Relaxed structures from a DFT study of the gas-phase ligand exchange GeH4 + AlCl3 → GeH3Cl + AlHCl2

They can include metastable forms and fragments. Learned potentials proposed many of the starting structures.

A free molecule (1 Ge and 4 H atoms, singlet), relaxed in ωB97X-D3(BJ):
5
pbc="F F F"
Ge 0 0 0
H 1.348 0.666 0.303
H 0.216 -1.495 -0.265
H -0.939 0.177 1.2
H -0.626 0.652 -1.239

A free molecule (1 Cl, 1 Ge and 3 H atoms, singlet), relaxed in ωB97X-D3(BJ):
5
pbc="F F F"
Cl -1.351 -0.958 -1.108
Ge 0.109 0.077 0.089
H 1.29 0.406 -0.827
H -0.564 1.344 0.624
H 0.516 -0.869 1.222

The products' complex (1 Al, 3 Cl, 1 Ge and 4 H atoms, singlet), relaxed in ωB97X-D3(BJ):
9
pbc="F F F"
Ge -1.53 0.624 0.36
H -0.521 1.734 0.119
H 2.231 -2.147 -0.786
H -2.865 0.824 -0.357
H -1.684 0.151 1.798
Al 1.636 -0.752 -0.393
Cl 1.536 -0.205 1.657
Cl -0.719 -1.139 -0.731
Cl 1.916 0.91 -1.667
